Relaxed structures: amorphous Ta41Y34Hf25 oxide

A learned potential made each cell by melting and quenching, and DFT then relaxed it at 0 K.

A cell of the glass, with its volume free (Hf8O65Ta13Y11), relaxed in r2SCAN+rVV10:
97
Lattice="10.8293 0 0 0 10.8293 0 0 0 10.8293" pbc="T T T"
O 5.158 0.226 0.019
Ta 9.266 4.16 0.016
O 7.761 9.409 0.144
Ta 6.157 1.859 0.265
Hf 1.311 5.649 0.318
O 3.221 5.005 0.432
O 3.594 9.01 0.537
O 5.688 7.17 0.769
O 7.531 3.56 0.861
Hf 3.333 0.314 1.005
Ta 0.2 1.119 1.017
O 10.239 5.543 1.211
O 1.378 10.3 1.156
O 1.961 2.042 1.251
O 1.611 7.435 1.316
O 9.718 10.651 1.393
O 4.413 2.064 1.47
O 9.902 2.66 1.537
O 7.049 1.207 1.848
Y 3.871 7.092 1.792
Ta 3.234 3.553 1.865
Ta 7.941 10.129 1.958
O 4.915 4.713 2.144
O 1.542 4.62 2.205
Y 0.125 8.745 2.395
O 8.696 8.525 2.59
Hf 8.287 2.517 2.927
O 6.299 9.645 2.923
Ta 10.636 5.117 3.142
O 3.377 10.75 3.117
O 8.915 4.487 3.296
O 8.489 0.422 3.532
O 0.378 0.344 3.564
O 4.311 8.198 3.574
O 3.462 3.299 3.688
O 10.608 6.821 3.832
O 6.605 3.193 3.933
Ta 5.203 4.636 4.092
O 6.325 6.039 4.092
O 1.547 8.702 4.111
Ta 4.905 10.093 4.212
O 3.5 5.718 4.419
Y 7.442 7.918 4.366
O 9.424 2.339 4.614
O 0.566 4.033 4.562
Ta 1.796 10.709 4.728
O 5.331 0.912 4.923
Hf 3.02 7.601 4.988
O 9.165 9.089 5.203
Hf 9.587 0.255 5.288
O 2.372 1.433 5.605
O 6.021 9.125 5.566
O 3.435 9.726 5.601
Hf 6.59 2.218 5.813
Y 2.563 3.666 5.768
O 4.984 3.8 5.94
Ta 10.032 3.607 6.02
Y 10.51 7.65 6.131
O 0.564 10.23 6.079
O 7.867 0.722 6.222
O 9.69 5.502 6.195
O 1.773 7.013 6.529
O 7.312 7.11 6.468
O 4.338 7.344 6.517
O 8.119 3.477 6.637
O 10.298 1.818 6.991
O 0.805 3.937 7.083
Ta 5.929 8.139 7.316
O 5.971 2.025 7.696
Y 3.534 0.095 7.768
O 3.314 5.051 7.818
Y 8.196 5.6 7.907
O 3.133 2.372 8.019
Ta 3.021 6.915 8.066
O 5.399 9.822 8.108
Y 8.433 1.503 8.215
Hf 4.832 3.626 8.16
O 9.69 7.421 8.193
O 2.532 8.93 8.344
O 9.16 10.195 8.403
O 6.178 5.068 8.544
Y 1.021 2.541 8.678
O 4.714 7.36 8.892
O 7.197 7.98 8.885
O 9.07 3.503 9.113
Ta 9.011 8.727 9.411
O 1.861 6.872 9.611
O 2.564 0.169 9.856
O 7.483 1.219 10.065
O 10.698 1.255 10.077
O 5.22 3.272 10.148
O 0.427 4.091 10.219
O 8.342 5.701 10.276
Y 5.648 8.935 10.304
Hf 1.815 8.99 10.269
O 10.606 8.697 10.499
Y 6.173 5.277 10.778

A cell of the glass, with its volume free (Hf8O65Ta13Y11), relaxed in r2SCAN+rVV10:
97
Lattice="10.6774 0 0 0 10.6774 0 0 0 10.6774" pbc="T T T"
Y 6.709 8.458 0.141
Ta 4.515 5.362 0.187
O 9.993 0.429 0.646
O 2.021 1.062 0.842
O 1.5 3.724 0.811
O 4.832 7.142 0.811
Hf 1.363 8.059 0.914
Ta 0.403 2.06 1.025
O 0.219 6.427 1.042
O 8.308 7.129 1.068
O 6.866 2.399 1.233
O 6.473 5.173 1.181
O 7.907 9.93 1.347
O 4.239 4.033 1.527
O 4.402 1.125 1.802
O 2.616 6.662 1.872
O 10.082 3.124 2.293
Ta 6.077 3.685 2.312
O 2.87 9.225 2.253
O 0.332 8.988 2.385
O 5.77 8.669 2.503
Ta 9.415 10.032 2.524
Y 1.203 5.098 2.63
Ta 4.124 7.721 2.627
Y 6.277 0.292 2.662
Hf 2.757 0.646 2.767
O 0.524 0.944 2.881
Y 7.372 6.69 3.037
O 8.6 0.955 3.26
O 5.132 6.187 3.456
O 7.276 4.482 3.578
O 8.465 8.667 3.562
O 5.946 2.281 3.693
O 2.704 2.345 3.948
O 0.368 6.648 4.031
O 4.255 0.158 4.108
Ta 10.018 2.189 4.057
O 0.154 4.054 4.425
O 2.784 4.988 4.444
O 3.37 7.725 4.497
Y 1.124 8.685 4.703
O 10.071 10.1 4.684
O 6.608 10.047 4.784
Hf 4.494 1.975 4.974
O 8.406 6.128 4.985
O 8.601 2.645 5.182
Ta 4.269 5.865 5.319
Ta 8.298 9.669 5.409
O 5.284 4.131 5.479
O 0.462 1.855 5.643
Hf 1.731 3.626 5.704
Hf 7.536 4.327 5.724
Ta 10.239 6.029 5.662
Y 4.535 9.393 5.786
O 2.232 10.334 5.785
O 5.51 7.308 5.963
O 3.161 2.419 6.546
O 1.168 5.343 6.527
O 0.149 7.653 6.479
O 5.396 1.185 6.554
O 8.066 8.261 6.59
O 8.344 0.411 6.689
O 9.348 4.585 6.726
O 3.642 5.412 7.046
Hf 1.839 0.877 7.261
O 6.722 5.507 7.253
O 3.233 8.302 7.27
Y 9.492 2.362 7.372
O 7.261 2.999 7.476
Ta 6.714 7.303 7.644
O 5.747 9.468 7.647
O 1.03 3.034 7.727
Y 4.896 3.501 7.755
Hf 6.745 0.6 8
Y 1.917 6.802 8.008
O 0.085 0.234 8.209
O 3.117 0.156 8.595
O 8.13 7.032 9.047
Hf 4.031 9.013 8.986
O 5.433 7.404 9.069
O 8.463 1.385 9.187
O 5.719 1.854 9.207
O 0.391 5.564 9.201
O 7.857 9.659 9.161
O 3.106 3.001 9.262
Ta 1.452 3.925 9.504
O 5.556 4.547 9.56
Ta 9.554 10.339 9.579
O 2.899 5.455 9.826
O 0.002 2.586 9.909
Y 7.382 3.257 9.943
O 2.42 8.208 9.899
O 10.347 8.649 10.195
Y 4.006 1.28 10.389
Ta 9.417 6.391 10.361
O 5.101 9.958 10.417
O 8.906 4.67 10.494

A cell of the glass, with its volume free (Hf8O65Ta13Y11), relaxed in r2SCAN+rVV10:
97
Lattice="10.9087 0 0 0 10.9087 0 0 0 10.9087" pbc="T T T"
O 8.993 4.552 0.206
O 5.229 7.174 0.523
Ta 5.805 8.977 0.679
Y 4.339 5.044 0.76
O 10.75 1.108 0.94
Y 1.225 7.081 0.88
O 5.451 0.176 0.955
Hf 6.089 2.127 0.966
O 6.457 4.287 0.99
O 8.15 6.802 0.956
Y 0.221 3.503 1.323
O 10.423 8.422 1.497
O 2.828 0.027 1.817
Ta 8.015 5.076 1.85
O 7.416 9.324 1.772
O 4.31 2.969 1.876
O 0.253 5.593 2.023
O 2.955 6.026 1.963
Y 0.622 10.231 1.993
O 7.117 1.656 2.593
O 9.373 3.874 2.713
Hf 8.853 8.25 2.714
O 2.071 8.453 2.741
O 4.925 9.183 2.718
O 1.602 2.801 2.839
O 8.558 6.295 3.297
Y 6.585 10.614 3.419
Ta 3.31 2.55 3.461
O 6.856 4.383 3.472
O 9.493 10.183 3.459
Hf 2.908 6.9 3.695
Hf 3.306 10.064 3.724
O 4.291 0.984 3.771
Y 10.525 5.56 4.046
Y 8.281 2.604 4.068
O 4.952 6.463 4.08
O 1.213 10.66 4.058
O 7.246 8.506 4.285
O 4.05 4.108 4.352
O 10.33 7.829 4.467
O 1.71 5.772 4.812
O 10.137 1.721 4.885
Ta 5.764 4.865 4.94
O 3.653 8.363 4.927
Ta 10.466 10.843 5.031
Ta 5.638 8.101 5.187
O 7.553 0.935 5.339
O 5.522 10.071 5.283
O 2.399 2.4 5.505
O 7.264 3.564 5.847
O 6.585 6.426 5.813
O 3.254 10.76 5.893
O 9.597 5.885 6.083
Y 2.761 4.568 6.336
O 9.369 9.611 6.312
Ta 10.002 7.753 6.357
O 0.729 10.893 6.578
O 4.992 4.51 6.728
Ta 2.217 1.077 6.918
O 5.271 1.786 7.022
Ta 7.209 1.766 6.959
O 5.404 8.464 7.196
Hf 4.871 10.483 7.178
Y 7.759 5.354 7.289
O 0.725 7.863 7.259
O 3.118 6.498 7.509
O 6.773 0.066 7.853
O 8.883 1.853 7.981
O 2.974 2.956 8.004
O 8.864 7.541 7.99
O 1.158 4.816 8.06
O 3.353 0.278 8.372
O 0.894 1.616 8.369
O 6.982 3.377 8.456
Y 8.275 9.614 8.525
Hf 4.94 3.287 8.575
Ta 1.527 6.677 8.556
O 9.244 4.785 8.729
O 6.96 6.197 9.133
Y 4.873 7.169 9.082
Ta 1.569 3.325 9.342
Ta 8.736 3.082 9.488
O 4.432 4.937 9.511
O 9.848 10.52 9.575
O 10.86 6.802 9.835
O 10.633 2.832 10.01
Hf 8.795 6.419 9.964
O 2.617 7.216 9.968
Ta 0.347 0.657 10.076
O 7.005 8.812 10.093
O 4.839 2.06 10.165
O 4.419 9.437 10.224
O 2.179 1.903 10.531
O 1.564 10.232 10.562
O 7.78 2.11 10.745
Hf 3.538 0.286 10.823
O 1.764 4.51 10.775

A cell of the glass, with its volume free (Hf8O65Ta13Y11), relaxed in r2SCAN+rVV10:
97
Lattice="10.9605 0 0 0 10.9605 0 0 0 10.9605" pbc="T T T"
Ta 4.265 1.968 0.084
O 5.48 3.499 0.227
O 7.819 1.61 0.314
O 2.139 5.357 0.428
O 7.169 8.385 0.623
Ta 9.409 0.55 0.739
Y 9.484 8.377 0.766
Ta 1.748 7.332 0.929
Hf 7.501 3.934 1.007
Y 4.479 5.641 0.998
Y 0.623 3.549 1.08
O 6.691 5.721 1.286
Y 4.339 9.786 1.548
O 0.206 10.763 1.621
O 9.407 4.562 1.698
O 10.949 6.884 1.681
O 2.242 9.053 1.71
O 4.485 1.318 1.774
O 4.81 7.606 1.894
O 8.586 10.294 1.936
Hf 6.676 7.671 2.452
O 9.586 1.635 2.565
O 1.554 1.965 2.659
O 7.029 3.008 2.653
O 2.418 6.676 2.787
O 8.682 7.207 2.804
O 3.856 4.123 2.985
Ta 9.985 5.844 3.023
O 6.144 9.615 3.023
O 0.72 4.711 3.064
Ta 0.233 0.8 3.301
Y 7.488 0.826 3.347
O 3.55 10.477 3.626
Y 3.495 1.769 3.802
Ta 2.481 5.001 3.925
Y 2.193 8.679 3.92
O 6.128 6.245 3.985
O 5.523 1.173 4.274
O 0.618 10.223 4.282
O 0.038 7.156 4.449
Y 6.117 3.774 4.483
O 9.319 4.868 4.582
O 4.224 8.337 4.707
Hf 5.274 10.173 4.861
O 10.607 1.856 4.964
O 7.824 2.549 5.238
O 2.034 3.696 5.212
O 3.452 5.996 5.211
O 7.364 10.626 5.235
Ta 9.486 3.237 5.519
Ta 5.163 6.906 5.506
O 2.357 1.19 5.748
O 4.443 3.033 5.666
O 6.417 8.429 5.965
Ta 10.796 7.999 6.119
O 6.068 5.153 6.227
O 1.559 8.758 6.324
O 9.508 9.336 6.367
O 4.249 10.24 6.68
Ta 3.006 2.728 6.824
Ta 7.642 9.622 6.891
Hf 2.182 10.608 7.058
O 9.663 3.657 7.311
O 10.418 6.71 7.312
O 4.761 6.807 7.431
O 1.466 3.346 7.833
O 6.633 10.883 7.887
O 3.434 1.277 8.061
O 6.419 3.205 8.121
Ta 5.655 4.971 8.076
O 3.86 4.071 8.226
O 7.783 8.427 8.338
O 0.854 0.301 8.388
O 8.778 1.282 8.481
O 7.306 5.75 8.572
Y 10.747 2.203 8.748
O 2.142 6.369 8.655
O 2.84 9.498 8.71
Hf 4.755 10.658 8.695
Y 9.488 5.442 8.888
Hf 3.64 7.636 8.932
Ta 7.381 2.081 9.314
Hf 2.122 4.577 9.362
O 5.331 8.854 9.438
O 5.647 1.21 9.843
O 5.112 6.077 9.764
Hf 6.924 7.429 9.822
O 0.17 4.253 9.892
O 8.268 3.664 9.996
O 8.85 6.863 10.346
O 9.767 10.212 10.418
Y 1.251 10.398 10.449
O 3.571 0.079 10.65
O 0.678 8.291 10.648
O 2.646 2.915 10.757
O 10.853 1.735 10.915
O 3.366 7.548 10.886

A cell of the glass, with its volume free (Hf8O65Ta13Y11), relaxed in r2SCAN+rVV10:
97
Lattice="11.0283 0 0 0 11.0283 0 0 0 11.0283" pbc="T T T"
O 5.262 10.249 0.247
O 7.857 0.656 0.321
O 10.511 9.726 0.525
O 2.27 5.459 0.779
O 0.174 7.284 0.754
O 7.349 8.987 0.773
Y 1.929 3.042 0.903
O 10.861 4.224 0.978
O 5.358 5.134 1.215
O 7.719 6.424 1.318
Hf 3.334 10.275 1.319
O 3.339 1.313 1.379
Ta 6.653 10.964 1.483
O 8.461 3.538 1.667
O 2.517 8.472 1.705
Y 3.806 6.665 1.845
O 6.146 1.773 2.041
O 1.427 10.711 2.221
O 3.499 3.595 2.335
Hf 0.454 8.746 2.311
Ta 7.419 7.922 2.483
O 5.556 7.93 2.601
O 0.764 2.362 2.689
O 9.459 8.042 2.66
O 4.85 10.713 2.729
Ta 4.399 2.073 2.819
Y 6.92 4.608 2.766
Hf 9.993 3.393 2.949
O 7.486 10.084 2.981
Ta 0.555 0.676 3.662
O 9.801 1.473 3.835
O 0.937 7.537 3.807
O 7.436 6.533 3.937
O 10.612 10.074 3.871
O 5.407 3.499 4.04
O 10.613 4.922 4.039
O 3.822 5.953 4.025
O 8.334 3.68 4.268
O 3.729 1.234 4.421
O 2.871 9.629 4.522
Y 9.956 7.16 4.731
Hf 4.663 10.261 4.712
Y 8.56 10.793 4.793
O 2.745 3.441 5.006
Ta 4.312 4.591 5.22
Y 2.668 7.606 5.177
O 6.406 0.441 5.262
O 1.225 1.211 5.337
O 8.118 8.617 5.346
O 5.204 8.332 5.367
Y 0.935 4.47 5.668
Ta 6.703 7.178 5.762
O 5.926 5.403 5.978
Hf 8.557 4.099 6.158
O 8.581 6.065 6.224
Ta 2.841 1.772 6.284
O 0.616 6.468 6.38
O 10.457 8.758 6.466
O 4.169 0.244 6.6
O 3.182 5.576 6.591
O 4.574 2.831 6.661
O 10.327 3.483 6.745
Ta 5.974 1.479 6.83
O 7.381 2.716 7.001
O 8.42 10.878 7.023
O 2.324 8.417 7.134
O 2.021 3.358 7.393
O 6.967 7.776 7.473
Hf 8.606 8.947 7.497
O 2.052 0.946 7.839
Ta 0.552 7.891 7.758
Y 3.099 10.075 8.345
O 6.065 0.841 8.522
Hf 2.694 4.982 8.482
Y 0.35 2.339 8.607
O 4.969 9.114 8.694
O 9.889 7.93 8.772
O 10.375 0.246 9.001
O 1.035 9.336 8.992
O 1.386 6.453 9.099
Y 8.21 0.793 9.17
O 4.431 5.059 9.373
O 7.787 9.531 9.357
O 9.372 2.694 9.505
O 1.42 4.004 9.808
O 7.064 7.052 9.881
Ta 6.068 8.766 10.085
O 7.097 4.311 10.196
O 9.807 5.703 10.154
Ta 0.534 10.676 10.339
Ta 5.838 5.667 10.512
O 2.545 10.445 10.529
O 0.863 1.483 10.709
Hf 8.959 4.044 10.808
Y 9.114 7.83 10.834
Ta 0.652 5.715 10.887
O 4.852 7.424 10.939

A cell of the glass, with its volume free (Hf8O66Ta14Y10), relaxed in r2SCAN+rVV10:
98
Lattice="10.8458 0 0 0 10.8458 0 0 0 10.8458" pbc="T T T"
Ta 6.776 5.425 0.034
Ta 8.118 2.062 0.07
Hf 3.361 4.803 0.344
O 6.586 3.224 0.355
O 3.272 9.528 0.597
O 1.544 4.005 0.735
O 8.639 8.574 0.707
O 8.88 0.435 0.864
O 1.238 0.707 0.918
O 3.894 1.884 0.89
O 9.658 2.985 0.918
O 6.029 6.886 0.935
Hf 7.241 9.936 0.917
Y 10.596 9.883 0.947
O 1.106 7.994 1.025
Ta 3.294 7.992 1.753
Ta 5.41 2.449 1.868
O 4.599 4.3 1.916
O 7.517 5.136 1.893
O 6.226 0.648 1.975
O 10.315 5.226 1.976
O 2.878 6.04 2.208
Y 1.015 2.417 2.253
O 7.649 2.555 2.571
Ta 8.937 4.089 2.766
O 4.823 8.23 2.83
Y 0.503 6.887 3.046
O 7.772 9.817 3
Y 6.845 6.945 3.125
O 0.006 9.871 3.137
O 2.205 8.461 3.192
O 9.119 7.554 3.367
O 2.554 3.423 3.511
O 5.189 2.393 3.691
O 10.247 3.026 3.678
Ta 7.365 0.928 3.832
Ta 3.614 4.944 3.781
O 3.368 10.592 3.93
O 1.32 1.096 4.078
Ta 9.317 9.243 4.199
O 8.439 5.06 4.306
O 5.419 5.599 4.321
O 9.145 0.409 4.411
Ta 1.629 9.998 4.409
O 2.501 6.149 4.687
O 6.117 0.158 4.862
O 0.327 8.359 4.91
O 6.75 8.197 5.019
Y 4.822 9.315 5.049
Y 3.438 1.805 5.055
O 7.707 2.238 5.313
O 10.828 5.881 5.276
Y 10.674 1.875 5.551
O 4.042 3.99 5.619
O 2.746 8.737 5.813
Ta 9.196 5.445 6.089
O 8.985 9.136 6.067
Hf 1.439 7.139 6.198
O 0.981 10.644 6.217
Ta 5.558 4.994 6.296
O 7.269 6.01 6.275
O 3.896 0.231 6.47
O 1.736 2.639 6.574
O 9.424 3.744 6.753
Hf 7.472 8.018 6.883
O 9.446 1.131 7.207
Ta 7.877 2.279 7.208
O 6.473 3.688 7.319
O 4.717 6.21 7.32
O 9.261 6.832 7.425
O 1.773 5.633 7.537
O 5.679 8.905 7.504
O 6.718 0.875 7.614
Hf 2.65 10.059 7.568
O 0.929 8.365 7.722
Y 10.187 10.017 7.82
Ta 1.777 3.838 8.035
O 8.078 9.257 8.494
O 3.161 8.498 8.755
Ta 6.069 10.347 8.799
O 1.645 0.166 9.038
O 0.252 3.583 9.036
O 4.312 0.118 9.112
O 8.434 2.557 9.198
O 7 6.645 9.292
Y 4.894 7.3 9.306
O 3.033 3.677 9.373
Y 9.039 7.415 9.707
Hf 1.471 7.871 9.776
O 10.647 9.079 9.8
O 0.263 6.309 9.854
O 5.071 5.068 10.089
O 6.967 0.575 10.234
O 5.964 9.143 10.337
O 8.71 5.265 10.45
Hf 2.879 0.45 10.629
Hf 10.603 4.583 10.723
O 3.154 6.807 10.735
